Relaxed structures: amorphous Zr55Nb45 oxide

A learned potential made each cell by melting and quenching, and DFT then relaxed it at 0 K.

A cell of the glass, with its volume free (Nb14O69Zr17), relaxed in r2SCAN+rVV10:
100
Lattice="10.8996 0 0 0 10.8996 0 0 0 10.8996" pbc="T T T"
O 6.614 7.666 0.113
O 2.732 0.427 0.288
O 9.946 0.743 0.321
O 2.382 3.226 0.363
O 6.626 5.036 0.431
Nb 0.87 10.878 0.374
O 7.774 2.116 0.474
O 1.466 8.882 0.529
O 4.745 3.128 0.774
O 4.511 8.049 0.933
O 3.57 5.484 0.991
O 9.646 6.034 0.969
O 10.137 3.315 1.296
Zr 2.629 7.306 1.254
Nb 6.203 2.098 1.54
Zr 8.35 4.49 1.555
Zr 10.449 7.944 1.62
Zr 5.778 6.432 1.719
O 8.471 8.641 1.706
Zr 8.653 10.767 1.743
O 1.034 1.411 1.871
O 10.666 9.984 1.857
Zr 3.39 3.773 2.22
O 1.068 6.894 2.505
O 6.975 3.382 2.633
O 7.561 6.163 2.553
O 6.654 0.607 2.658
Nb 0.123 2.603 2.895
O 4.379 2.105 2.993
O 1.467 4.112 3.028
O 3.43 7.471 3.15
O 9.456 1.396 3.169
O 4.732 4.923 3.403
O 9.693 4.239 3.569
O 9.83 7.241 3.629
O 5.995 7.792 3.571
O 8.615 10 3.743
O 4.349 10.154 3.717
Zr 8.006 8.019 3.756
Zr 0.23 5.685 3.956
Zr 5.217 0.953 4.388
Nb 4.32 8.452 4.38
O 0.963 2.005 4.596
Nb 8.792 0.681 4.901
O 7.21 5.363 5.075
Nb 5.452 4.811 5.285
O 1.691 6.133 5.286
O 7.005 0.304 5.441
O 5.569 2.865 5.367
O 8.777 2.491 5.551
O 4.419 6.523 5.719
O 2.905 8.688 5.664
Nb 8.746 4.365 5.812
O 7.771 8.536 5.815
O 10.245 5.37 5.85
O 3.879 0.872 5.985
Nb 1.84 1.9 6.245
O 9.879 10.88 6.162
O 5.194 9.319 6.34
O 3.071 3.26 6.467
Nb 2.701 6.813 6.596
O 1.586 0.084 7.024
Nb 6.952 9.647 7.044
O 5.493 4.569 7.177
O 0.39 2.296 7.298
Zr 3.458 10.119 7.339
Zr 4.86 2.528 7.462
O 8.183 4.506 7.517
O 6.148 0.528 7.818
O 2.152 8.351 7.839
O 2.561 5.613 7.965
Zr 10.624 0.424 8.062
O 8.48 10.086 8.39
O 3.624 1.139 8.539
O 0.069 6.867 8.491
O 6.509 8.527 8.59
O 9.111 1.701 8.823
O 6.4 2.885 8.942
O 3.766 3.492 9.15
Zr 6.853 4.883 9.14
O 4.178 9.439 9.086
O 5.245 6.203 9.222
O 8.327 6.538 9.254
O 0.546 9.909 9.381
Zr 7.256 0.998 9.452
Nb 1.16 8.034 9.455
O 0.413 4.349 9.629
O 0.827 1.399 9.729
Zr 2.5 4.895 9.925
Nb 4.956 7.924 9.89
Nb 10.02 5.872 9.962
O 3.017 7.233 9.977
Zr 8.096 8.579 10
O 8.793 4.279 10.184
Zr 10.199 2.659 10.264
Nb 3.682 1.866 10.367
O 10.047 8.076 10.436
O 5.41 1.04 10.705
O 1.021 6.437 10.808
O 7.608 10.385 10.868

A cell of the glass, with its volume free (Nb14O69Zr17), relaxed in r2SCAN+rVV10:
100
Lattice="10.874 0 0 0 10.874 0 0 0 10.874" pbc="T T T"
Nb 8.09 2.474 0.068
O 5.839 6.432 0.059
O 4.697 0.545 0.334
O 9.785 1.234 0.251
O 6.602 3.988 0.392
O 6.883 9.266 0.357
O 3.305 5.92 0.469
O 8.9 6.108 0.765
O 4.086 3.437 0.952
O 9.568 3.521 0.983
O 1.063 0.605 1.204
Nb 7.142 5.901 1.316
O 1.93 8.103 1.285
Zr 3.084 1.342 1.359
O 0.836 5.543 1.458
Zr 5.092 9.742 1.498
O 7.292 1.867 1.635
O 9.282 9.752 1.552
Nb 10.747 2.136 1.809
O 1.703 2.901 1.856
Zr 2.734 4.803 2.094
Nb 10.074 5.261 2.069
O 3.255 10.302 2.246
Zr 5.78 3.121 2.28
O 6.972 7.372 2.337
O 7.335 4.621 2.819
O 4.548 8.132 2.766
O 4.466 1.664 2.858
O 9.959 1.041 2.992
Zr 2.509 8.347 3.147
O 10.521 3.649 3.18
O 4.532 4.596 3.229
O 6.139 10.152 3.18
Nb 9.799 9.92 3.417
O 2.598 6.353 3.502
O 9.798 6.284 3.568
O 0.53 9.139 3.597
Zr 6.114 8.036 4.087
O 8.601 8.679 4.094
O 6.352 2.535 4.243
O 2.034 4.008 4.288
Zr 5.274 0.652 4.474
O 7.291 6.444 4.801
O 3.221 0.43 4.997
Zr 7.315 4.252 4.994
Nb 0.328 3.773 5.071
Zr 3.731 5.031 5.081
O 9.885 0.115 5.193
O 9.213 3.032 5.205
O 4.746 6.882 5.18
O 7.313 0.334 5.289
Zr 9.114 7.011 5.415
O 2.67 8.658 5.495
O 5.482 9.488 5.563
O 0.084 5.5 5.729
O 5.562 4.486 5.887
Nb 8.707 1.3 5.971
O 0.814 2.588 6.35
Nb 2.421 10.359 6.388
O 8.274 8.771 6.523
O 5.399 0.991 6.603
O 3.522 3.334 6.623
O 8.47 5.292 6.566
O 2.66 6.086 6.669
O 7.286 2.912 6.851
Zr 4.097 7.691 6.925
Nb 6.728 9.937 6.997
O 0.642 10.134 7.023
O 10.35 7.461 7.131
Nb 5.266 2.777 7.24
O 6.084 8.076 7.472
O 8.515 0.248 7.574
Nb 0.956 6.162 7.553
O 2.793 0.924 7.716
O 3.572 9.488 7.725
Zr 9.824 9.35 7.782
Zr 1.974 2.783 8.21
O 0.573 4.557 8.237
Nb 7.677 4.777 8.234
O 5.82 4.448 8.466
O 5.926 10.242 8.667
O 0.346 1.66 8.895
O 4.889 2.137 8.941
O 4.293 6.914 8.893
O 1.412 7.279 8.969
O 7.609 6.365 9.072
O 2.984 4.192 9.182
O 8.2 8.927 9.198
Zr 4.019 0.146 9.263
O 8.519 3.548 9.343
Zr 6.18 8 9.53
O 10.315 9.906 9.741
O 2.17 9.957 9.894
Nb 0.809 0.398 10.148
O 7.627 0.845 10.086
O 2.52 1.588 10.166
Zr 4.546 4.703 10.169
Zr 2.75 7.753 10.417
O 4.462 8.896 10.514
Nb 8.496 10.137 10.717

A cell of the glass, with its volume free (Nb14O69Zr17), relaxed in r2SCAN+rVV10:
100
Lattice="10.809 0 0 0 10.809 0 0 0 10.809" pbc="T T T"
O 9.239 9.952 0.049
O 6.969 8.121 0.093
O 4.088 4.359 0.329
O 1.888 2.944 0.452
O 6.884 3.4 0.671
Zr 2.026 7.708 0.792
O 4.802 1.836 1.226
Nb 8.929 8.198 1.166
O 3.9 8.689 1.247
O 5.819 10.361 1.247
Zr 6.939 1.386 1.257
Zr 10.732 10.793 1.364
O 10.774 8.409 1.518
O 9.033 1.29 1.597
Zr 0.101 3.409 1.605
O 5.546 6.466 1.564
Zr 3.773 0.011 1.719
Nb 3.534 3.205 1.674
Nb 5.718 8.327 1.681
O 8.641 6.514 1.897
O 1.786 9.948 2.001
O 2.328 6.511 2.221
O 10.776 5.273 2.374
O 7.731 9.046 2.392
O 0.417 1.684 2.761
O 1.848 3.722 2.833
O 3.019 1.561 2.878
O 9.201 3.425 2.9
O 4.466 4.084 3.015
O 7.141 1.025 3.254
O 10.046 10.316 3.3
Nb 9.072 5.305 3.425
Zr 5.426 5.776 3.458
O 5.733 8.083 3.54
O 7.214 4.951 3.58
Zr 9.211 1.468 3.749
O 4.649 10.448 3.727
Zr 1.523 5.545 3.935
Zr 0.794 9.111 3.995
O 0.537 7.198 4.245
Zr 6.823 10.002 4.215
Nb 1.841 2.229 4.323
O 3.531 6.071 4.588
O 8.668 6.93 4.581
O 2.792 8.788 4.61
O 1.698 0.161 4.794
O 10.311 4.8 4.932
O 8.304 0.312 5.282
O 8.342 2.77 5.34
O 2.045 3.811 5.284
Nb 3.618 10.303 5.318
O 0.06 1.992 5.354
O 5.91 6.332 5.516
O 3.307 1.542 5.659
O 5.825 0.098 5.867
O 7.266 8.81 5.897
O 0.171 9.322 5.95
Nb 7.608 6.854 6.051
Nb 3.859 6.947 6.216
Nb 7.227 1.651 6.435
O 5.669 2.645 6.356
O 4.575 8.761 6.36
Zr 9.707 3.732 6.587
Zr 0.668 0.457 6.765
O 8.411 5.348 6.827
O 2.153 7.099 6.839
O 2.366 9.953 7.172
Zr 3.974 2.36 7.489
Zr 6.124 9.651 7.536
O 4.393 5.798 7.567
Zr 0.777 8.359 7.686
O 7.596 0.193 7.873
O 10.327 1.859 7.923
O 7.961 2.861 7.855
O 4.603 0.52 8.005
O 10.345 6.876 8.014
O 7.097 7.673 8.018
O 0.19 4.351 8.135
O 2.081 1.386 8.156
O 10.489 10.102 8.212
O 2.827 3.808 8.688
O 5.349 3.184 8.949
Nb 3.257 10.138 9.013
O 4.772 9.06 9.064
Zr 9.286 0.509 9.272
Zr 1.046 2.754 9.34
Nb 4.005 5.186 9.447
O 8.307 5.045 9.529
Nb 10.303 5.639 9.491
O 1.834 8.865 9.488
Nb 7.064 3.422 9.639
Nb 7.309 6.784 9.624
O 5.96 5.515 9.719
O 7.61 1.545 10.067
O 3.255 6.66 10.121
O 9.137 7.22 10.212
O 0.106 1.157 10.441
O 10.35 3.851 10.5
O 0.791 6.309 10.531
O 3.141 0.271 10.583

A cell of the glass, with its volume free (Nb14O69Zr17), relaxed in r2SCAN+rVV10:
100
Lattice="10.9775 0 0 0 10.9775 0 0 0 10.9775" pbc="T T T"
O 6.284 7.603 0.041
O 0.148 6.633 0.194
Nb 7.205 4.567 0.322
Zr 10.883 4.609 0.42
O 8.738 5.433 0.448
O 8.882 0.542 0.638
O 2.602 9.714 0.583
Zr 4.147 0.141 0.801
O 6.205 0.066 0.995
O 10.584 2.519 1.062
Zr 1.37 8.159 1.185
O 5.677 5.45 1.325
Nb 4.836 7.246 1.289
O 4.932 2.161 1.552
Zr 7.091 1.706 1.704
O 2.954 6.805 1.674
O 1.528 4.201 1.768
O 10.782 9.21 1.824
O 8.024 9.353 1.755
O 4.855 8.98 2.022
O 7.101 3.763 2.285
Nb 9.42 10.391 2.314
O 10.092 4.508 2.518
O 3.571 0.38 2.835
O 0.224 0.681 2.969
Zr 0.3 2.84 2.981
O 0.754 6.831 3.017
O 8.449 1.12 3.091
Zr 2.508 5.299 3.094
O 4.214 4.145 3.208
O 5.153 6.804 3.246
O 2.219 9.039 3.243
O 7.774 6.259 3.325
Nb 4.293 2.195 3.352
Nb 6.26 5.177 3.355
O 6.024 1.388 3.708
O 2.252 2.303 3.686
Zr 9.73 6.049 3.709
Zr 1.827 0.07 4.018
Zr 4.449 8.744 4.057
O 9.075 10.001 4.213
O 1.214 4.543 4.44
O 3.024 7.009 4.51
Nb 1.235 7.94 4.624
O 6.27 9.501 4.61
Zr 7.456 0.276 4.718
O 10.358 7.636 4.943
O 10.695 2.586 5.006
O 6.125 4.376 5.002
O 0.756 9.675 5.224
O 3.558 10.065 5.305
O 4.27 2.358 5.437
O 9.317 5.23 5.392
O 1.989 1.052 5.805
Zr 1.971 3.114 5.821
O 5 7.559 5.849
O 3.344 4.779 5.982
O 8.016 1.704 6.064
Zr 9.836 9.325 6.193
O 8.277 7.657 6.446
Nb 3.41 6.673 6.55
O 1.623 7.226 6.476
O 10.348 0.345 6.649
Zr 6.628 8.691 6.574
Zr 3.757 0.577 6.742
Nb 10.007 2.127 6.699
O 8.019 10.235 6.658
Zr 5.187 3.912 6.8
O 5.724 10.909 6.842
Nb 8.597 5.506 7.119
O 6.764 5.34 7.243
O 9.039 3.775 7.436
O 0.707 2.824 7.452
O 3.249 2.585 7.719
Nb 7.176 0.947 7.84
O 6.028 2.428 7.925
O 10.549 8.711 7.944
O 4.358 5.517 7.982
O 3.709 7.889 8.081
O 2.798 10.818 8.31
O 6.357 8.115 8.515
O 8.941 1.474 8.567
O 9.564 6.276 8.633
Nb 5.289 6.76 9.197
Nb 2.044 2.279 9.286
O 7.056 10.859 9.315
Nb 10.294 7.781 9.534
Zr 2.999 9.238 9.485
O 0.446 1.224 9.723
O 6.27 5.221 9.784
O 9.92 3.631 9.907
O 1.134 8.498 10.025
O 1.59 3.832 10.054
O 8.904 8.715 10.228
O 4.791 9.836 10.261
Nb 9.766 1.844 10.352
O 3.92 7.158 10.441
O 3.171 1.462 10.534
Zr 7.032 9.519 10.836
O 7.591 2.742 10.934

A cell of the glass, with its volume free (Nb14O69Zr17), relaxed in r2SCAN+rVV10:
100
Lattice="10.8208 0 0 0 10.8208 0 0 0 10.8208" pbc="T T T"
Zr 7.996 0.948 0.22
O 4.739 2.172 0.208
O 3.869 7.004 0.319
Nb 5.734 6.395 0.423
Nb 4.297 0.327 0.481
O 2.386 1.431 0.521
O 7.97 9.6 0.526
O 7.85 6.801 0.784
O 1.913 4.694 1.063
O 1.252 7.336 1.324
O 9.513 1.286 1.523
Zr 0.725 0.8 1.568
Nb 10.754 4.454 1.762
O 1.641 9.808 1.78
O 5.92 8.002 1.935
Nb 7.831 8.456 1.947
Zr 2.784 6.434 1.974
O 7.15 0.975 2.105
O 5.729 5.531 2.142
O 0.539 2.825 2.211
O 4.653 10.708 2.295
O 8.946 4.072 2.365
O 9.705 8.362 2.523
O 4.012 2.596 3.016
O 6.746 3.124 2.974
O 3.39 8.095 3.089
Zr 8.695 2.123 3.192
O 0.079 5.622 3.205
O 8.085 6.497 3.434
Zr 5.623 1.422 3.486
Nb 6.987 4.938 3.474
O 1.292 0.615 3.619
O 2.901 5.146 3.624
O 7.315 9.292 3.568
Zr 5.166 8.836 3.79
Zr 1.986 9.498 3.824
Nb 10.069 7.232 3.982
O 9.598 0.368 4.13
Nb 3.557 3.676 4.505
O 0.925 7.851 4.456
O 10.216 2.873 4.711
O 5.464 4.922 4.675
O 7.497 1.488 4.792
O 3.64 10.047 4.833
O 5.878 10.472 5.022
O 7.89 4.097 5.102
O 9.099 8.423 5.247
O 5.105 2.41 5.299
O 2.147 2.672 5.325
O 5.088 7.496 5.345
Zr 0.322 1.061 5.401
Zr 8.102 10.338 5.355
O 9.624 6.082 5.628
O 1.139 10.007 5.833
Nb 9.712 4.183 5.948
Zr 6.813 2.578 6.447
O 3.641 4.536 6.402
Nb 5.252 5.956 6.426
O 7.119 6.328 6.645
Nb 4.552 10.606 6.606
O 9.554 0.285 6.687
O 0.508 4.299 6.975
Nb 8.668 7.425 6.953
O 7.591 9.109 7.009
O 3.401 1.048 7.15
O 3.237 8.838 7.106
O 6.236 0.847 7.211
O 8.892 3.138 7.306
Nb 1.341 8.798 7.344
Zr 2.453 3.061 7.405
O 10.53 7.846 7.379
O 0.679 1.8 7.482
O 6.074 4.056 7.657
O 4.534 6.482 8.043
O 5.159 9.582 8.166
O 9.32 5.568 8.35
Zr 10.283 0.558 8.642
O 1.059 10.099 8.566
O 3.949 3.117 8.856
Zr 10.384 3.792 8.866
O 8.163 7.741 8.868
O 1.943 7.771 9.094
Zr 3.95 8.131 9.097
Zr 6.974 9.449 9.052
O 8.386 0.042 9.184
O 1.543 3.613 9.295
Nb 5.775 3.674 9.536
O 9.846 2.135 9.826
O 7.13 2.533 10.011
O 6.832 5.313 9.979
O 5.867 7.954 10.03
Nb 9.005 6.448 10.067
O 10.262 7.667 10.387
O 3.294 9.757 10.4
O 5.929 10.79 10.465
O 10.071 4.844 10.738
O 0.015 10.545 10.726
Zr 2.958 3.332 10.769
O 4.617 4.695 10.775
Zr 1.17 8.848 10.782

A cell of the glass, with its volume free (Nb14O69Zr17), relaxed in r2SCAN+rVV10:
100
Lattice="10.6629 0 0 0 10.6629 0 0 0 10.6629" pbc="T T T"
Nb 0.567 2.703 0.01
O 8.134 8.793 0.141
O 5.4 10.25 0.261
O 5.9 2.842 0.356
O 0.126 4.599 0.37
O 7.872 4.86 0.364
O 10.314 0.882 0.489
Nb 7.425 7.021 0.702
Nb 3.442 10.534 0.669
O 5.645 6.191 0.774
O 0.842 7.523 0.802
O 3.356 8.517 0.769
Nb 7.453 3.064 1.134
Zr 7.237 10.147 1.467
O 1.681 10.157 1.535
O 1.342 2.401 1.616
O 3.82 3.73 1.606
Nb 10.377 5.98 1.571
O 6.477 8.233 1.957
O 3.839 0.988 2.063
O 8.681 6.657 2.179
Nb 0.043 0.331 2.301
O 7.435 1.509 2.271
O 9.162 9.962 2.314
Zr 4.896 5.216 2.414
Zr 2.096 8.188 2.393
O 6.833 4.197 2.611
O 9.675 4.484 2.786
O 3.605 6.803 2.926
O 0.99 6.431 2.968
Zr 3.048 2.617 3.163
O 9.689 1.563 3.36
O 6.37 10.19 3.439
Zr 5.295 8.371 3.74
O 0.708 9.361 3.734
O 1.47 1.229 3.754
O 3.403 9.29 3.766
O 1.651 3.96 3.868
O 6.107 6.344 3.971
Zr 8.271 5.464 4.055
O 4.11 4.419 4.234
Zr 7.715 0.875 4.29
Zr 10.516 3.136 4.388
O 8.867 7.367 4.487
Zr 2.251 5.816 4.66
O 3.814 1.503 4.914
O 8.35 2.848 4.948
Zr 2.228 10.49 4.997
O 8.82 10.137 5.105
Nb 9.972 8.68 5.158
O 9.919 4.973 5.322
O 0.935 7.226 5.448
O 3.814 6.87 5.543
O 5.703 8.698 5.627
O 7.344 4.958 5.828
Zr 5.354 5.44 5.779
O 6.479 1.376 5.878
O 0.376 2.428 6.11
O 0.548 10.08 6.259
O 5.486 3.458 6.464
O 1.792 4.921 6.518
Nb 7.423 3.052 6.63
Nb 4.535 1.651 6.702
O 2.765 9.203 6.68
Zr 0.048 6.075 6.929
O 9.645 8.101 6.902
O 2.441 1.004 6.961
Nb 4.453 8.407 7.023
O 5.56 6.651 7.349
O 4.881 10.499 7.311
O 8.55 1.793 7.541
Zr 1.495 3.102 7.555
O 3.537 2.94 7.762
O 8.913 6.161 7.976
Nb 1.333 10.379 7.98
O 3.329 7.242 8.325
O 7.604 4.016 8.35
O 10.554 4.26 8.353
O 7.683 9.877 8.377
O 5.594 1.713 8.623
O 0.619 7.125 8.719
O 0.571 1.488 8.809
O 10.261 9.798 8.827
Zr 8.977 8.074 8.868
O 5.206 8.743 8.852
O 5.032 4.583 9.098
Nb 6.037 10.512 9.054
Zr 9.104 0.824 9.163
Nb 8.941 4.806 9.346
O 2.215 9.445 9.342
Zr 4.994 6.47 9.385
O 7.07 6.986 9.478
Zr 4.171 3.031 9.825
O 2.073 3.377 9.755
Nb 2.095 7.476 9.852
O 3.29 1.059 9.954
O 9.139 2.83 10.298
O 7.489 0.733 10.388
O 9.366 6.623 10.434
O 3.095 6.08 10.484
